Relaxed structures: amorphous SiO2/HfO2 with an oxide layer of 50% Ga and 50% Ge

Each slab has the added oxide between SiO2 below and HfO2 above. Learned potentials melted, quenched and relaxed it. DFT then relaxed only its middle, for up to 12 steps.

A slab (Ga4Ge4Hf24O110Si24), relaxed in r2SCAN:
166
Lattice="10.5 0 0 0 10.5 0 0 0 29" pbc="T T F"
O 4.413 2.258 5.272
O 3.94 5.146 5.322
O 2.058 3.404 5.461
O 4.41 7.723 5.576
O 2.868 0.084 5.732
O 1.858 6.798 5.731
O 5.436 10.142 5.663
Si 3.628 3.621 5.806
O 9.622 7.086 5.78
O 7.02 7.79 5.938
Si 4.308 0.776 6.02
O 0.536 1.276 5.969
Si 3.434 6.524 6.058
Si 5.616 8.594 6.227
O 0.703 9.109 6.15
O 10.113 3.799 6.301
Si 0.883 2.815 6.39
O 7.891 5.193 6.41
Si 0.564 7.515 6.408
Si 8.194 6.815 6.531
Si 1.424 10.497 6.469
O 8.135 2.381 7.122
Si 8.693 3.921 7.075
O 3.928 3.719 7.394
O 4.317 1.161 7.612
O 3.536 6.479 7.668
O 5.439 8.671 7.844
O 1.507 2.741 7.906
O 0.491 7.145 8.004
O 1.609 0.13 8.091
O 6.822 0.281 8.14
O 8.406 7.182 8.112
Si 4.563 2.6 8.349
Si 7.302 1.797 8.406
O 6.127 2.892 8.447
O 8.848 4.271 8.635
Si 1.221 1.483 8.893
Si 6.03 9.64 8.994
O 10.129 1.398 9.097
Si 9.74 7.282 9.05
Si 3.417 6.249 9.322
O 9.765 8.755 9.718
O 4.042 2.798 9.829
O 2.486 4.923 9.789
O 7.815 1.755 9.949
O 4.889 5.906 10.003
O 2.791 7.628 9.991
O 6.913 8.714 9.985
O 5.04 10.478 9.975
Si 8.899 4.668 10.178
O 9.738 6.087 10.186
O 1.713 2.127 10.301
Si 2.697 3.439 10.438
Si 9.339 1.77 10.464
O 7.39 4.95 10.641
O 9.558 3.346 10.946
Si 5.988 5.549 11.175
Si 9.852 9.333 11.239
O 9.674 0.472 11.411
Si 2.444 8.393 11.431
Si 6.974 8.46 11.594
Si 4.788 10.489 11.59
O 0.872 8.886 11.661
O 3.33 9.758 11.705
O 6.404 6.958 11.913
O 3.001 3.435 12.039
O 8.553 8.67 12.02
O 5.441 4.32 12.134
O 4.865 1.528 12.177
O 5.974 9.575 12.258
O 2.831 7.273 12.499
Si 4.52 3.073 12.611
O 0.895 4.128 13.564
Ga 2.241 3.08 14.215
O 4.094 3.138 14.206
Ga 2.646 7.298 14.253
O 0.866 6.692 14.698
Ge 0.36 5.047 14.947
O 6.84 2.965 15.058
O 2.279 8.88 15.138
O 4.561 0.627 15.193
O 1.746 1.556 15.177
O 3.779 6.337 15.217
O 9.092 5.089 15.373
O 9.571 2.3 15.568
O 6.431 6.32 15.667
Ge 8.277 3.461 15.823
O 9.069 8.143 15.754
Hf 5.207 2.298 16.123
O 1.263 4.023 16.117
Hf 0.476 8.317 16.104
Ga 8.076 6.745 16.203
Ge 0.655 2.321 16.331
Ge 4.957 6.971 16.307
Hf 3.358 10.217 16.353
O 5.08 8.757 16.453
O 4.768 3.955 17.208
O 1.103 9.906 17.208
O 3.505 1.565 17.314
O 0.79 6.976 17.394
O 6.259 1.201 17.517
O 8.025 3.68 17.507
O 4.309 6.579 17.947
O 0.551 1.857 17.987
O 7.84 6.571 18.037
Ga 5.954 9.757 18.017
O 4.041 9.859 18.419
O 7.749 9.815 18.515
O 0.695 4.706 18.892
Hf 4.41 4.63 18.978
Hf 7.751 4.693 19.233
Hf 0.655 10.049 19.155
Hf 3.997 1.409 19.262
Hf 7.573 1.547 19.259
Hf 0.734 6.678 19.333
O 9.916 8.442 19.336
O 6.248 3.234 19.418
O 3.051 3.219 19.456
Hf 3.927 7.851 19.534
Hf 7.929 7.962 19.497
O 5.896 8.377 19.453
O 2.009 8.485 19.51
Hf 0.588 2.994 19.636
O 9.051 3.184 19.752
O 2.234 0.686 19.943
O 9.55 0.65 19.918
O 5.991 5.692 19.942
O 2.754 6.031 19.897
O 5.875 0.675 19.983
O 9.249 6.024 20.008
O 0.682 1.942 21.559
O 4.183 1.939 21.557
O 7.684 1.939 21.557
O 0.682 7.192 21.567
O 4.182 7.19 21.561
O 7.687 7.189 21.564
O 0.685 4.666 21.759
O 4.183 4.665 21.758
O 7.686 4.664 21.757
O 0.685 9.914 21.756
O 4.185 9.914 21.754
O 7.689 9.912 21.757
Hf 2.435 0.529 22.042
Hf 5.937 0.527 22.041
Hf 9.436 0.529 22.044
Hf 2.434 5.78 22.05
Hf 5.936 5.778 22.048
Hf 9.435 5.78 22.051
Hf 0.684 3.192 23.145
Hf 4.184 3.19 23.143
Hf 7.685 3.19 23.143
Hf 0.685 8.445 23.149
Hf 4.185 8.443 23.146
Hf 7.687 8.442 23.148
O 2.437 1.898 23.513
O 5.935 1.898 23.511
O 9.432 1.897 23.516
O 2.44 7.149 23.521
O 5.932 7.15 23.516
O 9.433 7.147 23.525
O 2.433 4.338 23.573
O 5.935 4.338 23.571
O 9.435 4.337 23.573
O 2.434 9.591 23.569
O 5.936 9.591 23.568
O 9.437 9.589 23.572

A slab (Ga4Ge4Hf24O110Si24), relaxed in r2SCAN:
166
Lattice="10.5 0 0 0 10.5 0 0 0 29" pbc="T T F"
O 0.461 9.756 5.264
O 0.655 1.933 5.369
O 9.621 7.134 5.459
O 3.019 0.403 5.696
O 9.746 4.379 5.763
Si 1.363 0.512 5.873
O 8.379 9.39 5.947
Si 9.87 8.713 5.957
Si 10.28 2.947 6.354
Si 9.252 5.818 6.407
O 5.738 10.232 6.376
O 7.651 5.815 6.812
O 3.642 8.702 6.814
Si 4.124 10.233 6.754
O 8.962 2.128 6.892
O 4.944 6.432 6.89
Si 7.14 9.61 7.004
O 2.16 6.698 7.353
O 0.056 8.493 7.41
O 1.25 0.537 7.489
Si 3.674 7.267 7.525
Si 6.43 6.566 7.604
O 0.745 3.134 7.669
O 6.796 8.162 7.668
O 10.139 5.967 7.763
Si 0.728 7.141 8.005
O 7.773 0.113 8.117
O 4.055 0.388 8.247
Si 8.644 1.46 8.344
Si 0.999 1.764 8.526
O 6.143 5.999 9.126
O 3.961 7.389 9.12
O 10.05 1.33 9.161
O 7.747 2.426 9.312
Si 3.685 1.171 9.593
O 2.172 1.784 9.595
O 4.638 2.472 9.605
O 0.946 7.349 9.608
Si 4.853 6.381 10.001
O 4 5.031 10.264
Si 4.703 3.646 10.698
Si 7.489 2.89 10.831
O 3.882 0.253 10.895
O 6.279 3.973 10.909
Si 0.938 7.827 11.155
O 5.413 7.048 11.322
O 2.155 8.888 11.396
O 8.845 3.48 11.534
O 9.915 8.404 11.463
O 6.935 1.705 11.811
O 3.905 3.116 12.01
Si 3.081 10.018 12.105
O 1.219 6.679 12.271
O 7.328 8.224 12.534
Si 6.24 6.999 12.693
Si 8.919 8.465 12.75
O 2.034 0.467 12.85
O 0.346 2.395 12.907
Si 9.453 3.178 13.01
O 7.066 5.672 13.12
O 4.197 9.55 13.203
Si 6.809 1.903 13.428
O 9.206 9.889 13.467
Si 4.125 3.367 13.585
O 5.026 7.062 13.75
O 9.387 7.226 13.754
O 8.28 2.447 13.889
O 5.667 2.993 13.88
O 9.839 4.522 13.858
Ge 1.488 1.652 13.984
O 3.634 4.853 13.968
Ga 0.839 7 13.99
O 6.449 0.506 14.078
Ga 8.427 5.708 14.258
O 3.088 2.379 14.441
Ge 5.169 9.966 14.599
Si 4.011 6.275 14.698
O 2.708 7.279 14.891
Ge 9.867 10.119 15.075
O 0.467 8.687 15.158
O 6.163 8.653 15.244
O 0.696 0.781 15.276
O 0.754 6.019 15.575
O 1.142 3.283 15.674
Ge 10.422 4.514 15.916
O 4.355 0.089 15.983
O 8.663 5.026 15.971
O 8.6 0.092 16.11
O 4.6 5.857 16.112
Ga 2.854 3.125 16.471
Hf 1.568 7.832 16.608
Si 6.692 8.406 16.726
O 4.628 2.836 16.829
O 8.019 7.517 16.835
O 2.29 9.389 17.614
O 6.601 9.818 17.619
Hf 4.879 1.04 17.682
O 2.744 4.476 17.844
O 10.286 4.589 17.78
O 5.716 7.6 17.791
O 2.725 1.696 17.883
O 0.094 7.115 17.892
O 10.058 1.775 18.016
O 6.733 1.876 17.98
Hf 8.411 5.802 18.007
O 2.834 6.943 18.037
O 10.067 9.727 18.005
Hf 8.358 0.506 18.143
O 6.573 4.988 18.054
Hf 4.661 5.771 18.097
Hf 1.141 0.456 18.402
Ga 1.311 5.666 18.671
O 4.559 9.736 19.328
Hf 6.543 3.304 19.432
Hf 3.026 3.125 19.514
Hf 10.03 3.135 19.512
O 8.389 4.304 19.516
Hf 9.976 8.378 19.5
Hf 2.943 8.453 19.498
Hf 6.226 8.659 19.524
O 4.685 4.356 19.61
O 8.127 9.557 19.621
O 8.371 6.996 19.717
O 4.745 1.864 19.787
O 1.258 4.27 19.895
O 4.717 7.126 19.944
O 1.266 9.599 19.918
O 1.275 1.766 19.983
O 8.314 1.803 19.954
O 1.259 7.038 20.026
O 3 2.949 21.595
O 10.003 2.948 21.598
O 6.502 2.95 21.596
O 3.003 8.2 21.593
O 6.505 8.201 21.592
O 10.005 8.201 21.591
O 3.002 0.422 21.788
O 6.504 0.424 21.79
O 10.002 0.421 21.792
O 3.003 5.673 21.791
O 6.5 5.672 21.79
O 9.999 5.673 21.792
Hf 1.252 1.536 22.08
Hf 4.753 1.537 22.077
Hf 8.254 1.538 22.081
Hf 1.251 6.786 22.076
Hf 4.752 6.788 22.077
Hf 8.25 6.786 22.078
Hf 3.002 4.2 23.18
Hf 6.5 4.2 23.18
Hf 10.001 4.2 23.182
Hf 10.002 9.448 23.179
Hf 3.002 9.45 23.178
Hf 6.503 9.451 23.178
O 1.251 8.155 23.547
O 4.754 8.156 23.548
O 8.252 8.155 23.549
O 1.253 0.096 23.605
O 4.752 0.096 23.602
O 8.251 0.097 23.607
O 1.252 2.905 23.552
O 4.751 2.904 23.55
O 8.253 2.906 23.553
O 1.252 5.346 23.603
O 4.751 5.346 23.605
O 8.248 5.346 23.606

A slab (Ga4Ge4Hf24O110Si24), relaxed in r2SCAN:
166
Lattice="10.5 0 0 0 10.5 0 0 0 29" pbc="T T F"
O 3.448 8.718 5.295
O 6.03 9.548 5.425
O 0.634 7.739 5.45
O 8.596 8.468 5.784
O 4.009 0.845 5.892
Si 2.166 7.961 6.021
Si 4.506 9.771 6.007
O 7.993 0.663 6.057
O 9.42 3.087 6.175
O 2.666 6.396 6.247
Si 7.485 9.611 6.198
O 9.349 5.873 6.267
Si 9.773 7.464 6.34
O 10.472 0.589 6.441
O 3.148 3.468 6.359
Si 9.185 1.55 6.735
Si 3.411 1.947 6.954
Si 9.834 4.478 6.98
Si 2.521 4.906 6.955
O 0.948 4.583 7.129
O 1.863 9.152 7.136
Si 1.078 0.036 7.497
O 2.069 1.305 7.612
O 4.611 9.432 7.604
O 7.209 9.273 7.761
O 10.144 7.732 7.916
O 8.902 1.745 8.335
O 4.399 2.02 8.252
O 3.348 5.159 8.313
O 9.188 4.302 8.469
Si 5.838 8.989 8.559
O 0.243 10.16 8.837
O 5.655 7.423 8.947
Si 10.353 8.632 9.24
Si 9.118 2.955 9.386
Si 4.225 2.407 9.803
Si 3.135 4.971 9.909
O 5.975 9.745 9.998
O 2.968 3.377 10.055
O 5.495 3.248 10.224
O 1.116 8.179 10.154
O 9.039 8.494 10.179
O 6.924 5.46 10.304
Si 5.743 6.561 10.313
O 10.367 2.73 10.389
O 7.931 3.026 10.452
O 4.392 5.734 10.566
O 4.038 1.165 10.778
O 1.944 5.568 10.816
Si 6.732 3.969 10.918
O 5.909 7.596 11.534
Si 6.136 9.197 11.534
Si 1.415 8.761 11.648
O 2.192 10.17 11.663
Si 8.969 8.473 11.815
Si 3.622 0.289 12.032
Si 10.275 3.012 11.995
O 7.645 9.39 12.151
O 9.55 4.45 12.273
Si 2.216 6.156 12.318
O 2.526 7.749 12.258
O 10.439 9.013 12.33
O 1.38 2.992 12.397
O 8.818 6.98 12.416
O 4.912 9.878 12.375
O 6.548 4.051 12.504
O 9.632 1.959 13.011
O 0.788 6.161 13.02
Si 9.723 5.822 13.12
O 3.323 5.332 13.197
O 3.284 1.147 13.436
Ge 1.821 2.177 13.842
Si 6.357 3.608 14.04
O 4.853 3.055 14.317
O 7.347 2.452 14.502
O 9.502 5.726 14.705
O 0.815 1.141 14.839
O 5.938 0.152 14.922
Ga 4.648 1.329 14.878
Ge 3.096 4.849 14.876
O 6.635 4.973 14.912
Hf 9.136 1.856 15.001
O 2.13 3.406 15.021
O 2.292 9.089 15.318
O 2.088 6.222 15.453
O 4.855 7.853 15.802
O 7.784 8.518 15.834
Ga 0.252 6.2 15.907
Ga 6.095 9.151 15.874
Ga 1.764 0.098 16.047
O 9.437 3.313 16.174
O 4.167 4.821 16.214
O 3.477 0.936 16.315
O 9.183 0.482 16.512
Hf 3.109 7.773 16.488
Ge 6.831 4.97 16.614
O 0.185 7.848 16.652
Hf 9.126 8.878 17.112
O 8.327 5.533 17.316
O 6.301 3.472 17.498
O 0.544 5.397 17.595
O 0.767 10.294 17.642
O 5.871 6.018 17.74
O 5.922 9.898 17.706
O 0.628 2.425 17.963
Hf 9.617 4.039 18.071
O 3.176 9.287 18.09
Hf 4.287 0.605 18.174
Ge 9.909 1.006 18.23
Hf 4.275 4.661 18.2
O 3.083 6.486 18.209
O 3.798 2.635 18.317
O 8.647 2.216 18.679
O 8.103 7.863 18.689
O 8.831 10.141 18.845
Hf 1.499 5.998 19.311
Hf 7.111 6.248 19.324
Hf 6.895 2.877 19.388
Hf 6.963 9.502 19.386
Hf 1.666 9.68 19.396
Hf 1.991 2.616 19.454
O 2.829 4.467 19.638
O 8.156 4.49 19.585
O 2.963 0.758 19.7
O 5.894 0.963 19.724
O 0.774 7.885 19.801
O 0.412 0.857 19.891
O 0.358 4.293 19.868
O 5.605 4.47 19.873
O 5.866 7.873 19.926
O 6.894 2.648 21.521
O 1.644 2.658 21.52
O 1.647 6.146 21.515
O 6.896 6.15 21.518
O 1.646 9.649 21.519
O 6.897 9.644 21.52
O 4.369 2.647 21.714
O 9.617 2.652 21.712
O 4.371 6.147 21.711
O 9.62 6.15 21.708
O 4.371 9.646 21.711
O 9.622 9.652 21.714
Hf 0.235 0.903 22.004
Hf 5.485 0.897 22.005
Hf 0.238 4.401 22.002
Hf 5.486 4.399 22.004
Hf 0.238 7.899 21.999
Hf 5.489 7.897 22.004
Hf 2.901 2.649 23.103
Hf 8.151 2.649 23.104
Hf 2.902 6.146 23.1
Hf 8.154 6.148 23.102
Hf 2.902 9.646 23.102
Hf 8.152 9.647 23.103
O 1.608 0.904 23.473
O 4.048 0.895 23.527
O 6.858 0.898 23.474
O 9.299 0.9 23.529
O 1.609 4.404 23.477
O 4.051 4.397 23.528
O 6.861 4.401 23.474
O 9.302 4.399 23.527
O 1.61 7.898 23.471
O 4.051 7.896 23.528
O 6.861 7.899 23.478
O 9.302 7.897 23.524

A slab (Ga4Ge4Hf24O110Si24), relaxed in r2SCAN:
166
Lattice="10.5 0 0 0 10.5 0 0 0 29" pbc="T T F"
O 6.463 9.793 5.319
O 0.962 0.732 5.372
O 8.982 10.395 5.379
O 3.79 0.089 5.6
O 9.45 2.54 5.62
O 8.366 7.775 5.556
O 7.145 3.904 5.699
O 9.337 5.275 5.929
Si 7.912 9.303 5.897
Si 9.97 1.032 5.98
O 4.889 5.607 6.003
O 4.597 8.189 6.047
Si 2.286 0.317 6.236
O 4.737 3.018 6.242
Si 5.062 9.721 6.157
Si 8.681 3.822 6.267
Si 5.747 4.28 6.434
Si 9.066 6.73 6.611
Si 4.341 6.861 6.908
O 0.046 7.358 6.941
O 1.889 9.407 6.948
O 2.49 1.681 7.11
O 2.732 6.909 7.253
Si 3.699 2.698 7.432
Si 1.471 7.931 7.505
O 7.829 9.237 7.531
O 9.979 0.842 7.596
O 5.452 10.163 7.696
O 8.748 3.639 7.887
O 8.011 6.479 7.871
O 3.157 4.156 7.973
O 6.177 4.528 7.985
O 5.326 6.929 8.217
O 0.675 4.201 8.611
Si 6.609 5.971 8.592
Si 6.807 9.943 8.586
O 4.516 2.015 8.651
O 7.585 0.856 8.88
Si 9.218 0.907 9.062
O 1.377 8.017 9.113
Si 9.724 3.739 9.179
Si 2.179 4.232 9.266
O 9.743 2.244 9.779
O 2.334 5.632 10.033
O 6.263 9.281 9.97
O 6.803 5.864 10.141
Si 4.319 2.469 10.214
O 2.74 3.013 10.245
O 9.462 10.279 10.223
Si 1.976 7.174 10.345
O 9.294 4.696 10.394
O 5.167 3.763 10.768
O 3.389 7.833 10.834
O 4.713 1.099 11.061
Si 6.074 5.013 11.31
Ge 5.776 10.234 11.386
O 0.87 7.239 11.487
Si 8.917 10.117 11.763
O 7.355 0.119 11.987
Si 8.918 4.657 11.996
O 5.257 6.233 12.026
O 7.304 4.409 12.138
O 9.132 8.563 12.117
Si 4.261 7.492 12.152
O 4.92 9.049 12.544
O 9.282 6.104 12.623
Si 10.175 7.419 12.552
O 9.771 3.569 12.789
O 9.733 0.445 12.881
O 3.274 6.972 13.303
O 0.469 7.743 13.95
O 5.159 1.288 13.956
Si 9.369 0.428 14.478
Ge 2.091 7.381 14.49
Ga 4.37 10.008 14.526
Ga 9.428 3.514 14.574
O 3.255 3.498 14.803
O 7.949 4.506 14.831
O 8.684 1.858 14.927
O 8.142 10.005 14.923
Si 4.21 2.177 15.018
O 2.819 8.913 15.007
O 0.256 0.184 15.253
O 3.194 0.905 15.302
O 1.942 6.038 15.606
Hf 6.835 0.874 15.705
O 0.435 3.478 15.664
Ge 2 4.264 15.803
O 5.565 9.888 15.842
O 5.368 2.537 16.093
Ge 7.629 5.413 16.248
O 6.146 6.311 16.283
Hf 1.776 10.287 16.308
O 9.058 6.36 16.577
O 2.112 4.036 17.527
O 1.181 8.733 17.482
O 7.093 1.259 17.627
O 7.329 4.232 17.602
O 1.834 1.219 17.692
O 3.862 8.088 17.868
Hf 10.36 6.715 18.034
O 9.805 1.048 18.129
O 4.576 4.717 18.1
Hf 5.348 6.709 18.062
O 4.54 1.073 18.23
Hf 5.603 2.922 18.217
O 6.374 8.487 18.172
O 9.301 8.453 18.179
Hf 0.379 2.829 18.261
O 9.982 4.652 18.255
Ga 5.453 10 18.637
Ga 0.031 9.866 18.671
O 1.664 6.398 19.062
O 6.942 6.334 19.343
Hf 8.249 4.65 19.439
Hf 2.987 4.688 19.407
Hf 2.726 8.161 19.448
Hf 2.907 1.156 19.506
Hf 8.163 1.21 19.475
Hf 7.869 8.267 19.555
O 1.689 2.911 19.723
O 6.95 2.934 19.699
O 1.622 9.957 19.69
O 6.888 10.17 19.835
O 4.192 2.949 19.89
O 9.474 2.885 19.92
O 9.395 6.512 19.878
O 4.086 6.469 19.954
O 4.112 9.821 19.975
O 9.334 9.974 20.088
O 2.995 1.192 21.624
O 8.248 1.198 21.61
O 2.996 4.682 21.631
O 8.248 4.694 21.61
O 2.998 8.18 21.623
O 8.251 8.192 21.607
O 0.273 1.194 21.82
O 5.519 1.194 21.808
O 0.274 4.692 21.823
O 5.521 4.692 21.813
O 0.276 8.195 21.814
O 5.522 8.19 21.804
Hf 4.401 2.942 22.11
Hf 9.658 2.944 22.102
Hf 4.403 6.44 22.109
Hf 9.659 6.444 22.098
Hf 4.405 9.94 22.101
Hf 9.66 9.944 22.099
Hf 1.741 1.19 23.211
Hf 6.989 1.195 23.193
Hf 1.739 4.689 23.215
Hf 6.993 4.694 23.195
Hf 1.741 8.189 23.209
Hf 6.992 8.194 23.19
O 0.589 2.941 23.639
O 3.032 2.934 23.588
O 5.84 2.944 23.629
O 8.28 2.948 23.567
O 0.588 6.444 23.635
O 3.031 6.439 23.583
O 5.841 6.447 23.629
O 8.28 6.448 23.562
O 0.59 9.942 23.636
O 3.032 9.935 23.572
O 5.841 9.944 23.622
O 8.28 9.945 23.56

A slab (Ga4Ge4Hf24O110Si24), relaxed in r2SCAN:
166
Lattice="10.5 0 0 0 10.5 0 0 0 29" pbc="T T F"
O 3.967 4.629 5.212
O 3.258 1.998 5.448
O 1.226 3.705 5.504
O 4.621 7.228 5.545
Si 2.859 3.557 5.807
O 6.643 5.344 5.875
Si 5.016 5.669 5.959
O 6.356 9.007 6.21
O 9.648 1.973 6.276
O 9.304 4.615 6.255
O 8.404 7.239 6.313
O 3.869 9.921 6.264
O 8.76 9.915 6.437
Si 10.417 3.417 6.486
Si 4.815 8.59 6.479
Si 8.084 5.656 6.64
Si 3.644 0.997 6.694
Si 7.81 8.662 6.842
Si 8.967 0.831 7.224
O 5.014 1.647 7.283
O 2.965 3.715 7.419
O 4.716 5.544 7.537
O 2.458 1.23 7.836
O 7.546 1.38 7.783
O 0.539 3.223 8.005
O 4.599 8.04 8.009
O 2.336 6.853 8.193
O 8.011 5.58 8.269
Si 6.07 1.26 8.43
Si 2.073 2.758 8.371
Si 3.93 6.607 8.435
O 9.85 0.458 8.519
O 7.625 8.585 8.475
O 5.637 10.237 8.798
O 10.43 6.488 8.993
O 0.984 8.976 9.084
Si 1.202 7.397 9.266
Si 9.097 5.708 9.423
Si 6.602 9.154 9.625
O 6.171 2.241 9.715
Si 0.245 10.27 9.676
O 2.402 2.997 9.943
O 9.505 4.228 9.897
O 4.062 6.259 9.999
O 1.375 0.746 10.245
O 5.716 8.114 10.461
O 8.313 6.471 10.612
O 1.26 7.24 10.884
O 7.492 9.739 10.865
O 9.988 9.841 11.035
Si 1.729 2.053 11.106
Si 6.635 2.731 11.2
Si 4.601 7.231 11.178
Si 9.564 3.668 11.406
O 6.234 4.301 11.355
O 0.362 2.745 11.634
O 8.245 2.723 11.562
O 3.415 8.125 11.826
Si 8.708 9.44 11.903
Si 8.669 6.374 12.184
O 5.884 1.815 12.26
O 9.682 5.061 12.322
Si 1.99 7.516 12.28
O 2.672 1.653 12.361
O 5.064 6.356 12.425
O 8.996 7.937 12.527
Si 6.093 5.16 12.726
Ga 4.379 1.232 12.96
O 2.037 6.056 12.953
O 7.456 5.935 13.126
O 8.489 10.391 13.211
O 1.315 8.589 13.323
O 4.768 9.987 13.312
O 5.677 4.237 13.933
O 1.248 3.427 14.049
Ge 1.549 5.104 14.301
O 0.379 0.302 14.628
Ge 9.039 0.537 14.714
O 3.921 2.063 14.665
Si 1.288 9.378 14.722
Ge 4.341 9.274 14.804
Hf 1.927 1.871 14.985
O 2.712 10.163 15.045
O 8.848 2.199 15.056
Ga 4.497 3.727 15.126
O 3.071 5.016 15.22
O 0.233 5.827 15.157
O 3.912 7.644 15.151
O 7.969 7.528 15.662
O 5.651 9.644 15.924
O 0.816 8.582 16.009
O 8.421 10.195 16.121
Ge 7.187 8.918 16.292
O 8.031 4.687 16.449
Hf 9.265 6.18 16.385
O 1.891 2.639 16.709
Ga 8.496 2.939 16.708
O 5.002 4.344 16.742
Hf 3.979 6.267 16.653
O 5.756 6.665 17.517
O 9.94 2.504 17.806
O 6.994 2.588 17.783
O 10.203 5.124 17.926
O 2.875 7.478 17.857
Hf 1.267 8.791 17.985
O 2.844 5.015 18.054
O 9.867 7.591 18.097
O 7.179 8.783 18.057
Hf 1.235 3.825 18.248
O 2.56 10.258 18.211
Hf 6.113 4.444 18.388
O 10.433 10.164 18.727
Ga 8.816 9.244 18.852
O 7.706 5.632 19.185
O 5.118 0.425 19.371
Hf 6.365 7.274 19.376
Hf 9.913 1.549 19.549
Hf 6.661 1.623 19.544
O 8.209 0.307 19.633
O 4.92 5.773 19.643
Hf 9.702 6.198 19.609
Hf 2.919 6.394 19.629
O 5.398 3.187 19.832
Hf 3.523 10.094 19.845
O 1.158 2.668 19.904
O 1.135 5.479 19.924
O 1.691 8.236 20.003
O 4.649 8.355 20.041
O 8.406 2.808 20.119
O 8.373 7.928 20.121
O 3.111 1.586 21.693
O 6.608 1.588 21.692
O 10.107 1.586 21.689
O 3.111 6.836 21.692
O 6.604 6.837 21.694
O 10.109 6.835 21.689
O 3.112 4.113 21.884
O 6.606 4.114 21.886
O 10.111 4.111 21.884
O 3.112 9.363 21.885
O 6.607 9.365 21.883
O 10.109 9.363 21.884
Hf 1.361 2.997 22.172
Hf 4.859 2.996 22.176
Hf 8.358 2.997 22.173
Hf 1.359 8.248 22.17
Hf 4.86 8.246 22.174
Hf 8.358 8.248 22.173
Hf 3.112 0.332 23.276
Hf 6.61 0.334 23.276
Hf 10.11 0.336 23.273
Hf 3.111 5.583 23.275
Hf 6.608 5.582 23.277
Hf 10.111 5.583 23.272
O 1.356 1.629 23.646
O 8.361 1.627 23.648
O 1.357 6.877 23.642
O 4.859 6.876 23.65
O 8.361 6.874 23.643
O 4.863 1.627 23.652
O 1.363 4.435 23.699
O 4.858 4.433 23.707
O 8.359 4.433 23.699
O 1.362 9.687 23.697
O 4.86 9.684 23.703
O 8.358 9.685 23.699
